Relaxed structures from a DFT study of Ni(cyclo[C(CHCH3)CHCHCHCH])(EtCp) adsorbed on Ni/Si-terminated NiSi(111)

They can include metastable forms and reference structures, such as a clean host or a free molecule. Learned potentials proposed many of the starting structures, and made any amorphous part.

A slab (C14H17Ni57Si64), relaxed in rev-vdW-DF2 with the first 68 atoms held:
152
Lattice="12.7812 0 0 -2.3901 12.0786 0 0 0 25" pbc="T T F"
Si 12.391 1.375 6
Si 5.402 4.395 6
Si 11.195 7.415 6
Si 4.207 10.434 6
Ni 7.761 0.351 6.214
Ni 0.773 3.371 6.214
Ni 6.566 6.391 6.214
Ni -0.422 9.41 6.214
Si 2.795 2.331 6.349
Si 8.588 5.351 6.349
Si 1.6 8.37 6.349
Si 7.393 11.39 6.349
Si 8.068 2.721 6.425
Si 1.08 5.741 6.425
Si 6.873 8.76 6.425
Si -0.115 11.78 6.425
Ni 10.09 1.681 6.56
Ni 3.102 4.701 6.56
Ni 8.895 7.721 6.56
Ni 1.907 10.74 6.56
Si 5.46 0.657 6.774
Si 11.253 3.677 6.774
Si 4.265 6.697 6.774
Si 10.058 9.716 6.774
Ni 4.741 2.824 7.511
Ni 10.534 5.844 7.511
Ni 3.546 8.863 7.511
Ni 9.339 11.883 7.511
Ni 1.213 1.257 7.78
Ni 7.007 4.277 7.78
Ni 0.018 7.296 7.78
Ni 5.811 10.316 7.78
Si 7.483 0.404 8.517
Si 0.494 3.424 8.517
Si 6.288 6.443 8.517
Si -0.701 9.463 8.517
Ni 8.646 2.4 8.731
Ni 1.658 5.42 8.731
Ni 7.451 8.439 8.731
Ni 0.463 11.459 8.731
Si 10.668 1.36 8.866
Si 3.16 1.75 8.942
Si 3.68 4.379 8.866
Si 8.953 4.77 8.942
Si 9.473 7.399 8.866
Si 1.965 7.789 8.942
Si 2.485 10.419 8.866
Si 7.758 10.809 8.942
Ni 5.182 0.71 9.077
Ni 10.975 3.73 9.077
Ni 3.987 6.749 9.077
Ni 9.78 9.769 9.077
Si 6.345 2.706 9.291
Si -0.643 5.725 9.291
Si 5.15 8.745 9.291
Si -1.838 11.765 9.291
Ni -0.167 1.853 10.028
Ni 5.627 4.873 10.028
Ni -1.362 7.892 10.028
Ni 4.432 10.912 10.028
Ni 9.087 0.286 10.296
Ni 2.099 3.305 10.296
Ni 7.892 6.325 10.296
Ni 0.903 9.345 10.296
Si 8.368 2.453 11.033
Si 1.38 5.472 11.033
Si 7.173 8.492 11.033
Si 0.185 11.512 11.033
Ni 3.725 1.44 11.239
Ni 2.53 7.467 11.217
Ni 9.519 4.46 11.308
Ni 8.33 10.503 11.285
Si 5.745 0.365 11.422
Si 11.036 0.781 11.404
Si 11.519 3.396 11.41
Si 4.044 3.808 11.436
Si 4.567 6.429 11.387
Si 10.33 9.395 11.425
Si 9.845 6.795 11.521
Si 2.829 9.841 11.486
Ni -2.136 11.765 11.547
Ni 6.053 2.736 11.563
Ni -0.903 5.745 11.602
Ni 4.858 8.79 11.579
Si 6.037 10.774 11.75
Si 1.453 1.687 11.819
Si 7.229 4.736 11.784
Si 0.238 7.777 11.773
Ni 6.493 6.931 12.538
Ni -0.507 9.949 12.524
Ni 7.678 0.873 12.592
Ni 0.667 3.89 12.613
Ni 9.906 2.257 12.804
Ni 2.953 5.415 12.777
Ni 1.744 11.407 12.848
Ni 8.75 8.352 12.865
Ni 11.482 0.346 13.591
Si 3.453 1.418 13.617
Ni 4.558 3.508 13.642
Si 2.184 7.434 13.607
Ni 10.431 6.421 13.749
Ni 3.287 9.517 13.714
Si 7.934 10.374 13.674
Si 9.176 4.35 13.752
Si 6.503 2.402 13.9
Si 11.898 2.64 13.885
Si 5.196 8.354 13.944
Ni 5.596 10.613 13.901
Si -1.733 11.381 13.904
Ni 6.813 4.682 13.95
Si 4.883 5.878 14.009
Ni -0.136 7.764 13.958
Si 3.681 11.891 14.009
Ni 1.124 1.599 14.087
Si 2.387 3.69 14.139
Si -0.139 5.53 14.082
Si 10.678 8.868 14.051
Si 8.143 6.542 14.19
Si 9.283 0.522 14.281
Si 1.085 9.646 14.26
Ni 10.299 3.261 15.33
C 0.353 4.635 15.781
C -0.545 3.397 15.92
C 1.791 4.085 15.914
H 7.763 3.21 16.032
H 7.72 0.565 16.174
C 8.822 0.677 16.198
C 0.35 2.244 16.23
H 3.716 2.1 16.433
C 1.66 2.665 16.382
H 0.026 11.986 16.369
H 2.496 4.713 16.476
H -0.044 1.28 16.552
C 8.728 3.248 16.554
H 0.132 5.37 16.574
H 11.488 3.577 16.737
H 7.013 10.627 16.735
C 9.289 1.957 16.84
C 7.148 11.691 16.925
C 2.797 1.945 17.033
H 8.576 5.343 17.056
C 2.579 0.461 17.308
C 8.819 4.386 17.544
H 3.458 0.028 17.805
C 10.403 0.183 17.831
C 10.253 1.598 17.799
H 1.705 0.293 17.956
H 2.996 2.483 17.982
H 9.816 4.486 18.001
H 10.789 2.293 18.446
H 8.094 4.239 18.366
H 8.699 11.72 18.482

A slab (C14H17Ni57Si64), relaxed in rev-vdW-DF2 with the first 68 atoms held:
152
Lattice="12.7812 0 0 -2.3901 12.0786 0 0 0 25" pbc="T T F"
Si 12.391 1.375 6
Si 5.402 4.395 6
Si 11.195 7.415 6
Si 4.207 10.434 6
Ni 7.761 0.351 6.214
Ni 0.773 3.371 6.214
Ni 6.566 6.391 6.214
Ni -0.422 9.41 6.214
Si 2.795 2.331 6.349
Si 8.588 5.351 6.349
Si 1.6 8.37 6.349
Si 7.393 11.39 6.349
Si 8.068 2.721 6.425
Si 1.08 5.741 6.425
Si 6.873 8.76 6.425
Si -0.115 11.78 6.425
Ni 10.09 1.681 6.56
Ni 3.102 4.701 6.56
Ni 8.895 7.721 6.56
Ni 1.907 10.74 6.56
Si 5.46 0.657 6.774
Si 11.253 3.677 6.774
Si 4.265 6.697 6.774
Si 10.058 9.716 6.774
Ni 4.741 2.824 7.511
Ni 10.534 5.844 7.511
Ni 3.546 8.863 7.511
Ni 9.339 11.883 7.511
Ni 1.213 1.257 7.78
Ni 7.007 4.277 7.78
Ni 0.018 7.296 7.78
Ni 5.811 10.316 7.78
Si 7.483 0.404 8.517
Si 0.494 3.424 8.517
Si 6.288 6.443 8.517
Si -0.701 9.463 8.517
Ni 8.646 2.4 8.731
Ni 1.658 5.42 8.731
Ni 7.451 8.439 8.731
Ni 0.463 11.459 8.731
Si 10.668 1.36 8.866
Si 3.16 1.75 8.942
Si 3.68 4.379 8.866
Si 8.953 4.77 8.942
Si 9.473 7.399 8.866
Si 1.965 7.789 8.942
Si 2.485 10.419 8.866
Si 7.758 10.809 8.942
Ni 5.182 0.71 9.077
Ni 10.975 3.73 9.077
Ni 3.987 6.749 9.077
Ni 9.78 9.769 9.077
Si 6.345 2.706 9.291
Si -0.643 5.725 9.291
Si 5.15 8.745 9.291
Si -1.838 11.765 9.291
Ni -0.167 1.853 10.028
Ni 5.627 4.873 10.028
Ni -1.362 7.892 10.028
Ni 4.432 10.912 10.028
Ni 9.087 0.286 10.296
Ni 2.099 3.305 10.296
Ni 7.892 6.325 10.296
Ni 0.903 9.345 10.296
Si 8.368 2.453 11.033
Si 1.38 5.472 11.033
Si 7.173 8.492 11.033
Si 0.185 11.512 11.033
Ni 8.33 10.478 11.217
Ni 3.736 1.434 11.256
Ni 9.502 4.462 11.271
Ni 2.519 7.505 11.262
Si 5.735 0.336 11.429
Si 11.514 3.368 11.43
Si 4.049 3.8 11.444
Si 4.529 6.425 11.398
Si 9.833 6.821 11.435
Si 10.356 9.428 11.409
Si 11.011 0.769 11.498
Si 2.882 9.809 11.518
Ni 6.05 2.716 11.57
Ni -0.938 5.738 11.572
Ni 4.895 8.768 11.571
Ni -2.127 11.793 11.576
Si 1.456 1.694 11.75
Si 0.243 7.725 11.742
Si 7.206 4.737 11.798
Si 6.035 10.793 11.776
Ni 0.693 3.862 12.536
Ni 7.676 0.892 12.557
Ni 6.443 6.957 12.629
Ni -0.483 9.914 12.555
Ni 2.9 5.331 12.778
Ni 8.741 8.382 12.793
Ni 9.926 2.333 12.881
Ni 1.779 11.334 12.88
Ni 10.3 6.446 13.628
Si 8.015 10.427 13.605
Ni 11.506 0.441 13.724
Si 3.4 1.342 13.655
Ni 4.525 3.436 13.664
Si 9.117 4.372 13.658
Ni 3.488 9.353 13.773
Ni 1.052 1.565 13.92
Si 6.454 2.345 13.947
Si -0.553 5.308 13.912
Si 4.785 5.847 13.894
Ni -0.178 7.566 13.908
Si -1.741 11.368 13.936
Si 11.908 2.805 14.02
Ni 6.782 4.654 14.007
Si 10.69 8.824 14.001
Si 1.269 9.31 13.967
Ni 5.67 10.712 13.957
Si 3.706 11.841 14.037
Si 2.315 3.578 14.205
Si 8.111 6.609 14.184
Si 5.599 8.439 14.241
Si 9.287 0.526 14.264
Si 2.241 7.05 14.273
Ni 5.016 5.131 15.958
C 7.799 7.324 15.975
C 6.374 7.897 16.013
C 2.077 4.028 16.073
H 8.606 8.066 16.088
H 0.978 4.151 16.165
C 2.312 6.648 16.216
H 9.695 5.408 16.373
C 2.821 5.266 16.509
H 0.182 6.242 16.613
H 3.036 7.388 16.59
H 6.359 8.854 16.569
H 2.308 1.898 16.845
C 5.606 6.866 16.794
H 0.64 7.943 16.787
C 2.617 2.939 16.93
C 7.831 6.216 16.947
C 0.987 6.911 16.954
H 8.307 3.46 17.25
C 9.082 5.489 17.294
H 4.714 7.214 17.318
C 6.55 5.96 17.407
C 3.683 4.875 17.56
C 3.571 3.439 17.763
C 8.889 4.111 17.921
H 9.688 6.14 17.956
H 1.122 6.761 18.04
H 9.86 3.63 18.102
H 6.318 5.229 18.183
H 4.069 5.548 18.326
H 4.157 2.869 18.483
H 8.361 4.17 18.884

A slab (C14H17Ni57Si64), relaxed in rev-vdW-DF2 with the first 68 atoms held:
152
Lattice="12.7812 0 0 -2.3901 12.0786 0 0 0 25" pbc="T T F"
Si 12.391 1.375 6
Si 5.402 4.395 6
Si 11.195 7.415 6
Si 4.207 10.434 6
Ni 7.761 0.351 6.214
Ni 0.773 3.371 6.214
Ni 6.566 6.391 6.214
Ni -0.422 9.41 6.214
Si 2.795 2.331 6.349
Si 8.588 5.351 6.349
Si 1.6 8.37 6.349
Si 7.393 11.39 6.349
Si 8.068 2.721 6.425
Si 1.08 5.741 6.425
Si 6.873 8.76 6.425
Si -0.115 11.78 6.425
Ni 10.09 1.681 6.56
Ni 3.102 4.701 6.56
Ni 8.895 7.721 6.56
Ni 1.907 10.74 6.56
Si 5.46 0.657 6.774
Si 11.253 3.677 6.774
Si 4.265 6.697 6.774
Si 10.058 9.716 6.774
Ni 4.741 2.824 7.511
Ni 10.534 5.844 7.511
Ni 3.546 8.863 7.511
Ni 9.339 11.883 7.511
Ni 1.213 1.257 7.78
Ni 7.007 4.277 7.78
Ni 0.018 7.296 7.78
Ni 5.811 10.316 7.78
Si 7.483 0.404 8.517
Si 0.494 3.424 8.517
Si 6.288 6.443 8.517
Si -0.701 9.463 8.517
Ni 8.646 2.4 8.731
Ni 1.658 5.42 8.731
Ni 7.451 8.439 8.731
Ni 0.463 11.459 8.731
Si 10.668 1.36 8.866
Si 3.16 1.75 8.942
Si 3.68 4.379 8.866
Si 8.953 4.77 8.942
Si 9.473 7.399 8.866
Si 1.965 7.789 8.942
Si 2.485 10.419 8.866
Si 7.758 10.809 8.942
Ni 5.182 0.71 9.077
Ni 10.975 3.73 9.077
Ni 3.987 6.749 9.077
Ni 9.78 9.769 9.077
Si 6.345 2.706 9.291
Si -0.643 5.725 9.291
Si 5.15 8.745 9.291
Si -1.838 11.765 9.291
Ni -0.167 1.853 10.028
Ni 5.627 4.873 10.028
Ni -1.362 7.892 10.028
Ni 4.432 10.912 10.028
Ni 9.087 0.286 10.296
Ni 2.099 3.305 10.296
Ni 7.892 6.325 10.296
Ni 0.903 9.345 10.296
Si 8.368 2.453 11.033
Si 1.38 5.472 11.033
Si 7.173 8.492 11.033
Si 0.185 11.512 11.033
Ni 9.519 4.46 11.239
Ni 8.323 10.487 11.217
Ni 3.732 1.444 11.286
Ni 2.531 7.479 11.309
Si 5.731 0.336 11.425
Si 11.538 3.384 11.423
Si 4.048 3.8 11.404
Si 4.53 6.415 11.41
Si 9.837 6.827 11.436
Si 10.36 9.449 11.388
Si 11.012 0.782 11.486
Ni 6.048 2.705 11.547
Si 2.857 9.814 11.521
Ni -0.935 5.755 11.564
Ni 4.89 8.765 11.602
Ni -2.13 11.809 11.579
Si 1.439 1.715 11.749
Si 7.246 4.706 11.818
Si 0.241 7.755 11.784
Si 6.032 10.797 11.773
Ni 7.677 0.89 12.523
Ni -0.494 9.95 12.538
Ni 0.69 3.892 12.592
Ni 6.46 6.909 12.612
Ni 9.927 2.347 12.848
Ni 2.918 5.275 12.803
Ni 8.746 8.433 12.777
Ni 1.762 11.371 12.866
Ni 4.493 3.365 13.591
Si 9.246 4.437 13.617
Ni 10.35 6.527 13.643
Si 7.977 10.453 13.607
Ni 11.469 0.457 13.714
Si 3.336 1.314 13.674
Ni 3.443 9.439 13.748
Si 2.189 7.367 13.754
Ni 0.997 1.552 13.9
Si 6.449 2.32 13.905
Si -0.486 5.421 13.901
Si 4.911 5.659 13.883
Si -1.792 11.372 13.944
Si 11.864 2.831 14.008
Ni -0.176 7.701 13.951
Si 10.677 8.896 14.009
Ni 5.657 10.782 13.957
Ni 6.918 4.617 14.084
Si 8.179 6.709 14.139
Si 5.653 8.549 14.081
Si 3.69 11.887 14.051
Si 1.156 9.56 14.189
Si 9.267 0.587 14.26
Si 2.295 3.54 14.281
Ni 3.31 6.272 15.329
C 6.142 7.652 15.78
C 5.247 6.412 15.917
C 7.581 7.105 15.914
H 0.775 6.222 16.033
H 0.731 3.576 16.174
C 1.833 3.688 16.198
C 6.144 5.262 16.23
H 8.21 2.929 16.374
H 9.508 5.122 16.43
C 7.452 5.686 16.384
H 8.286 7.735 16.475
H 5.752 4.297 16.553
C 1.74 6.26 16.555
H 5.919 8.386 16.573
H 2.412 1.559 16.734
H 4.496 6.59 16.731
C 2.3 4.968 16.843
C 2.548 2.623 16.925
C 8.591 4.968 17.033
H 1.59 8.354 17.059
C 8.375 3.484 17.311
C 1.831 7.397 17.546
H 9.255 3.052 17.807
C 3.41 3.192 17.834
C 3.261 4.607 17.803
H 7.503 3.317 17.961
H 8.793 5.507 17.98
H 2.827 7.494 18.005
H 1.104 7.25 18.367
H 4.093 2.649 18.486
H 3.795 5.301 18.453

A slab (C14H17Ni57Si64), relaxed in rev-vdW-DF2 with the first 68 atoms held:
152
Lattice="12.7812 0 0 -2.3901 12.0786 0 0 0 25" pbc="T T F"
Si 12.391 1.375 6
Si 5.402 4.395 6
Si 11.195 7.415 6
Si 4.207 10.434 6
Ni 7.761 0.351 6.214
Ni 0.773 3.371 6.214
Ni 6.566 6.391 6.214
Ni -0.422 9.41 6.214
Si 2.795 2.331 6.349
Si 8.588 5.351 6.349
Si 1.6 8.37 6.349
Si 7.393 11.39 6.349
Si 8.068 2.721 6.425
Si 1.08 5.741 6.425
Si 6.873 8.76 6.425
Si -0.115 11.78 6.425
Ni 10.09 1.681 6.56
Ni 3.102 4.701 6.56
Ni 8.895 7.721 6.56
Ni 1.907 10.74 6.56
Si 5.46 0.657 6.774
Si 11.253 3.677 6.774
Si 4.265 6.697 6.774
Si 10.058 9.716 6.774
Ni 4.741 2.824 7.511
Ni 10.534 5.844 7.511
Ni 3.546 8.863 7.511
Ni 9.339 11.883 7.511
Ni 1.213 1.257 7.78
Ni 7.007 4.277 7.78
Ni 0.018 7.296 7.78
Ni 5.811 10.316 7.78
Si 7.483 0.404 8.517
Si 0.494 3.424 8.517
Si 6.288 6.443 8.517
Si -0.701 9.463 8.517
Ni 8.646 2.4 8.731
Ni 1.658 5.42 8.731
Ni 7.451 8.439 8.731
Ni 0.463 11.459 8.731
Si 10.668 1.36 8.866
Si 3.16 1.75 8.942
Si 3.68 4.379 8.866
Si 8.953 4.77 8.942
Si 9.473 7.399 8.866
Si 1.965 7.789 8.942
Si 2.485 10.419 8.866
Si 7.758 10.809 8.942
Ni 5.182 0.71 9.077
Ni 10.975 3.73 9.077
Ni 3.987 6.749 9.077
Ni 9.78 9.769 9.077
Si 6.345 2.706 9.291
Si -0.643 5.725 9.291
Si 5.15 8.745 9.291
Si -1.838 11.765 9.291
Ni -0.167 1.853 10.028
Ni 5.627 4.873 10.028
Ni -1.362 7.892 10.028
Ni 4.432 10.912 10.028
Ni 9.087 0.286 10.296
Ni 2.099 3.305 10.296
Ni 7.892 6.325 10.296
Ni 0.903 9.345 10.296
Si 8.368 2.453 11.033
Si 1.38 5.472 11.033
Si 7.173 8.492 11.033
Si 0.185 11.512 11.033
Ni 9.513 4.463 11.246
Ni 2.552 7.455 11.208
Ni 8.319 10.487 11.227
Ni 3.726 1.438 11.258
Si 5.737 0.356 11.421
Si 11.533 3.388 11.427
Si 4.046 3.801 11.427
Si 4.591 6.426 11.432
Si 9.827 6.829 11.444
Si 10.345 9.437 11.401
Si 11.007 0.783 11.493
Si 2.845 9.813 11.494
Ni 6.05 2.728 11.566
Ni -0.929 5.76 11.563
Ni 4.881 8.78 11.608
Ni -2.137 11.808 11.57
Si 1.435 1.714 11.761
Si 7.219 4.753 11.809
Si 0.262 7.757 11.784
Si 6.033 10.798 11.802
Ni 7.676 0.907 12.55
Ni -0.486 9.946 12.521
Ni 0.7 3.904 12.577
Ni 6.486 6.978 12.685
Ni 2.934 5.316 12.809
Ni 8.758 8.396 12.828
Ni 9.925 2.356 12.864
Ni 1.748 11.377 12.851
Si 3.345 1.339 13.643
Ni 4.496 3.405 13.637
Si 9.173 4.443 13.629
Ni 10.339 6.503 13.62
Si 2.247 7.395 13.59
Si 7.989 10.431 13.628
Ni 11.49 0.455 13.713
Ni 3.344 9.515 13.722
Ni 1.02 1.587 13.931
Si 6.503 2.406 13.926
Si -0.505 5.39 13.916
Si 4.825 5.681 13.93
Si -1.75 11.391 13.93
Si 11.876 2.839 14.014
Ni 6.879 4.677 14.033
Ni -0.129 7.661 13.968
Si 10.723 8.883 13.973
Ni 5.637 10.758 13.998
Si 3.676 11.924 14.014
Si 5.343 8.504 14.083
Si 1.105 9.564 14.229
Si 9.287 0.56 14.263
Si 2.271 3.579 14.277
Si 8.167 6.709 14.386
Ni 5.898 6.793 15.472
H 1.654 6.231 16.139
C 2.062 4.003 16.208
H 9.192 8.197 16.212
H 2.94 8.268 16.199
C 8.695 7.229 16.334
C 2.367 5.436 16.35
H 10.431 5.802 16.364
H 1.064 3.646 16.499
H 10.59 3.367 16.574
C 9.421 6.028 16.701
H 3.362 2.236 16.844
C 3.26 3.317 16.759
C 3.677 5.59 16.784
C 4.416 6.84 16.948
C 4.208 4.253 17.043
C 7.394 7.138 17.02
C 3.594 8.103 17.067
H 8.179 3.103 17.232
H 4.229 8.996 17.167
H 6.819 8.022 17.301
H 5.223 4.036 17.37
C 8.581 5.181 17.409
C 10.292 3.312 17.634
C 7.356 5.875 17.632
C 8.846 3.764 17.821
H 5.109 6.77 17.795
H 10.423 2.27 17.957
H 2.942 8.046 17.96
H 10.987 3.941 18.211
H 6.538 5.476 18.227
H 8.539 3.629 18.873

A slab (C14H17Ni57Si64), relaxed in rev-vdW-DF2 with the first 68 atoms held:
152
Lattice="12.7812 0 0 -2.3901 12.0786 0 0 0 25" pbc="T T F"
Si 12.391 1.375 6
Si 5.402 4.395 6
Si 11.195 7.415 6
Si 4.207 10.434 6
Ni 7.761 0.351 6.214
Ni 0.773 3.371 6.214
Ni 6.566 6.391 6.214
Ni -0.422 9.41 6.214
Si 2.795 2.331 6.349
Si 8.588 5.351 6.349
Si 1.6 8.37 6.349
Si 7.393 11.39 6.349
Si 8.068 2.721 6.425
Si 1.08 5.741 6.425
Si 6.873 8.76 6.425
Si -0.115 11.78 6.425
Ni 10.09 1.681 6.56
Ni 3.102 4.701 6.56
Ni 8.895 7.721 6.56
Ni 1.907 10.74 6.56
Si 5.46 0.657 6.774
Si 11.253 3.677 6.774
Si 4.265 6.697 6.774
Si 10.058 9.716 6.774
Ni 4.741 2.824 7.511
Ni 10.534 5.844 7.511
Ni 3.546 8.863 7.511
Ni 9.339 11.883 7.511
Ni 1.213 1.257 7.78
Ni 7.007 4.277 7.78
Ni 0.018 7.296 7.78
Ni 5.811 10.316 7.78
Si 7.483 0.404 8.517
Si 0.494 3.424 8.517
Si 6.288 6.443 8.517
Si -0.701 9.463 8.517
Ni 8.646 2.4 8.731
Ni 1.658 5.42 8.731
Ni 7.451 8.439 8.731
Ni 0.463 11.459 8.731
Si 10.668 1.36 8.866
Si 3.16 1.75 8.942
Si 3.68 4.379 8.866
Si 8.953 4.77 8.942
Si 9.473 7.399 8.866
Si 1.965 7.789 8.942
Si 2.485 10.419 8.866
Si 7.758 10.809 8.942
Ni 5.182 0.71 9.077
Ni 10.975 3.73 9.077
Ni 3.987 6.749 9.077
Ni 9.78 9.769 9.077
Si 6.345 2.706 9.291
Si -0.643 5.725 9.291
Si 5.15 8.745 9.291
Si -1.838 11.765 9.291
Ni -0.167 1.853 10.028
Ni 5.627 4.873 10.028
Ni -1.362 7.892 10.028
Ni 4.432 10.912 10.028
Ni 9.087 0.286 10.296
Ni 2.099 3.305 10.296
Ni 7.892 6.325 10.296
Ni 0.903 9.345 10.296
Si 8.368 2.453 11.033
Si 1.38 5.472 11.033
Si 7.173 8.492 11.033
Si 0.185 11.512 11.033
Ni 2.54 7.467 11.237
Ni 8.332 10.478 11.224
Ni 3.731 1.45 11.294
Ni 9.524 4.465 11.253
Si 5.729 0.339 11.42
Si 11.546 3.391 11.422
Si 4.033 3.811 11.414
Si 4.533 6.415 11.414
Si 9.84 6.824 11.437
Si 10.371 9.446 11.397
Si 11.016 0.777 11.478
Ni 6.043 2.709 11.546
Si 2.854 9.807 11.505
Ni -0.923 5.765 11.587
Ni 4.887 8.771 11.594
Ni -2.13 11.807 11.572
Si 1.433 1.72 11.756
Si 7.238 4.713 11.81
Si 0.265 7.76 11.787
Si 6.042 10.792 11.771
Ni 7.678 0.88 12.511
Ni -0.47 9.933 12.542
Ni 0.696 3.894 12.611
Ni 6.457 6.909 12.595
Ni 9.92 2.331 12.833
Ni 8.762 8.416 12.79
Ni 2.926 5.295 12.857
Ni 1.77 11.347 12.861
Ni 4.478 3.349 13.591
Si 9.218 4.423 13.625
Si 2.309 7.414 13.647
Si 7.972 10.429 13.62
Ni 11.48 0.431 13.706
Si 3.328 1.282 13.669
Ni 10.308 6.526 13.672
Ni 3.435 9.46 13.75
Ni 1.003 1.547 13.911
Si 6.431 2.291 13.897
Si 4.89 5.66 13.91
Si -1.768 11.355 13.932
Si 11.845 2.794 13.993
Ni 6.91 4.567 14.05
Si -0.643 5.306 13.953
Ni -0.122 7.652 13.975
Si 10.716 8.863 14.015
Ni 5.66 10.777 13.953
Si 3.698 11.887 14.044
Si 5.597 8.547 14.078
Si 9.276 0.574 14.246
Si 8.119 6.713 14.173
Si 1.16 9.56 14.232
Si 2.311 3.508 14.322
Ni 1.363 5.68 14.848
C 5.114 6.304 15.71
C 5.977 7.591 15.746
C 7.434 7.082 15.925
C 6.03 5.208 16.206
H 4.162 6.39 16.25
H 0.886 2.855 16.274
C 1.768 3.506 16.346
H 8.113 2.926 16.434
C 7.307 5.666 16.417
H 5.663 4.226 16.495
H -0.564 5.08 16.524
H 9.368 5.137 16.501
H 8.086 7.735 16.524
C 0.355 5.68 16.599
H 5.689 8.245 16.588
C 1.55 4.913 16.821
H 3.373 2.044 16.942
H -0.691 7.545 16.89
C 2.947 3.04 17.049
C 8.447 4.973 17.094
H 1.043 7.641 17.248
C 0.158 6.992 17.316
C 8.253 3.486 17.372
C 2.643 5.229 17.656
C 3.456 4.084 17.809
H 9.131 3.069 17.886
H 7.373 3.304 18.009
H 8.628 5.519 18.041
H 2.786 6.18 18.167
H 4.346 4.033 18.436
H -0.056 6.811 18.386

A slab (C14H17Ni57Si64), relaxed in rev-vdW-DF2 with the first 68 atoms held:
152
Lattice="12.7812 0 0 -2.3901 12.0786 0 0 0 25" pbc="T T F"
Si 12.391 1.375 6
Si 5.402 4.395 6
Si 11.195 7.415 6
Si 4.207 10.434 6
Ni 7.761 0.351 6.214
Ni 0.773 3.371 6.214
Ni 6.566 6.391 6.214
Ni -0.422 9.41 6.214
Si 2.795 2.331 6.349
Si 8.588 5.351 6.349
Si 1.6 8.37 6.349
Si 7.393 11.39 6.349
Si 8.068 2.721 6.425
Si 1.08 5.741 6.425
Si 6.873 8.76 6.425
Si -0.115 11.78 6.425
Ni 10.09 1.681 6.56
Ni 3.102 4.701 6.56
Ni 8.895 7.721 6.56
Ni 1.907 10.74 6.56
Si 5.46 0.657 6.774
Si 11.253 3.677 6.774
Si 4.265 6.697 6.774
Si 10.058 9.716 6.774
Ni 4.741 2.824 7.511
Ni 10.534 5.844 7.511
Ni 3.546 8.863 7.511
Ni 9.339 11.883 7.511
Ni 1.213 1.257 7.78
Ni 7.007 4.277 7.78
Ni 0.018 7.296 7.78
Ni 5.811 10.316 7.78
Si 7.483 0.404 8.517
Si 0.494 3.424 8.517
Si 6.288 6.443 8.517
Si -0.701 9.463 8.517
Ni 8.646 2.4 8.731
Ni 1.658 5.42 8.731
Ni 7.451 8.439 8.731
Ni 0.463 11.459 8.731
Si 10.668 1.36 8.866
Si 3.16 1.75 8.942
Si 3.68 4.379 8.866
Si 8.953 4.77 8.942
Si 9.473 7.399 8.866
Si 1.965 7.789 8.942
Si 2.485 10.419 8.866
Si 7.758 10.809 8.942
Ni 5.182 0.71 9.077
Ni 10.975 3.73 9.077
Ni 3.987 6.749 9.077
Ni 9.78 9.769 9.077
Si 6.345 2.706 9.291
Si -0.643 5.725 9.291
Si 5.15 8.745 9.291
Si -1.838 11.765 9.291
Ni -0.167 1.853 10.028
Ni 5.627 4.873 10.028
Ni -1.362 7.892 10.028
Ni 4.432 10.912 10.028
Ni 9.087 0.286 10.296
Ni 2.099 3.305 10.296
Ni 7.892 6.325 10.296
Ni 0.903 9.345 10.296
Si 8.368 2.453 11.033
Si 1.38 5.472 11.033
Si 7.173 8.492 11.033
Si 0.185 11.512 11.033
Ni 3.736 1.437 11.224
Ni 9.536 4.433 11.199
Ni 2.527 7.495 11.279
Ni 8.338 10.515 11.273
Si 5.762 0.402 11.409
Si 11.047 0.776 11.419
Si 11.558 3.4 11.386
Si 4.54 6.404 11.404
Si 10.327 9.414 11.402
Si 2.843 9.853 11.441
Si 4.057 3.776 11.522
Si 9.828 6.793 11.474
Ni 6.095 2.746 11.623
Ni -0.929 5.759 11.575
Ni 4.856 8.779 11.579
Ni -2.089 11.808 11.604
Si 7.251 4.749 11.764
Si 0.243 7.758 11.782
Si 6.047 10.771 11.758
Si 1.418 1.75 11.873
Ni 6.478 6.918 12.512
Ni -0.521 9.935 12.549
Ni 7.68 0.879 12.625
Ni 0.69 3.943 12.593
Ni 9.943 2.319 12.786
Ni 2.969 5.382 12.846
Ni 8.698 8.325 12.809
Ni 1.737 11.396 12.783
Ni 11.532 0.415 13.624
Si 3.387 1.407 13.55
Si 9.223 4.385 13.585
Ni 10.289 6.487 13.712
Si 2.138 7.426 13.689
Ni 3.271 9.465 13.658
Si 8.012 10.422 13.656
Ni 4.602 3.427 13.814
Si 11.836 2.842 13.923
Ni 6.848 4.645 13.921
Si 5.202 8.333 13.937
Ni 5.668 10.598 13.934
Si 3.703 11.749 13.942
Si -0.546 5.411 13.956
Si 4.927 5.848 14.034
Ni -0.172 7.686 13.965
Si 10.619 8.804 13.956
Si -1.821 11.219 14.023
Si 9.323 0.591 14.213
Ni 1.071 1.771 14.186
Si 6.649 2.306 14.225
Si 2.384 3.646 14.166
Si 8.063 6.542 14.236
Si 1.047 9.745 14.27
Ni 4.876 1.016 15.225
C -0.897 11.368 15.73
C 7.584 2.067 15.943
C 0.461 10.636 15.931
C 1.747 0.752 16.026
C 8.822 1.143 15.993
C 0.706 1.66 16.289
H 12.49 1.213 16.361
H 7.801 3.064 16.353
H -1.642 10.972 16.445
C 3.139 0.882 16.483
H 9.706 1.623 16.452
C 1.368 11.706 16.481
C 6.439 1.341 16.661
H 0.366 9.826 16.674
C 5.945 12.014 16.729
H 4.507 3.515 16.803
H 0.135 3.681 16.828
H 6.578 11.151 16.947
C 7.025 0.038 17.043
H 1.877 3.373 16.959
H 3.444 1.725 17.099
C 0.884 2.92 17.096
H 2.195 11.429 17.13
H 6.087 4.179 17.198
C 5.297 3.509 17.571
H 4.084 11.334 17.569
C 5.832 2.105 17.846
H 0.757 2.697 18.172
H 5.062 1.484 18.336
H 4.893 3.954 18.493
H 6.647 2.188 18.596
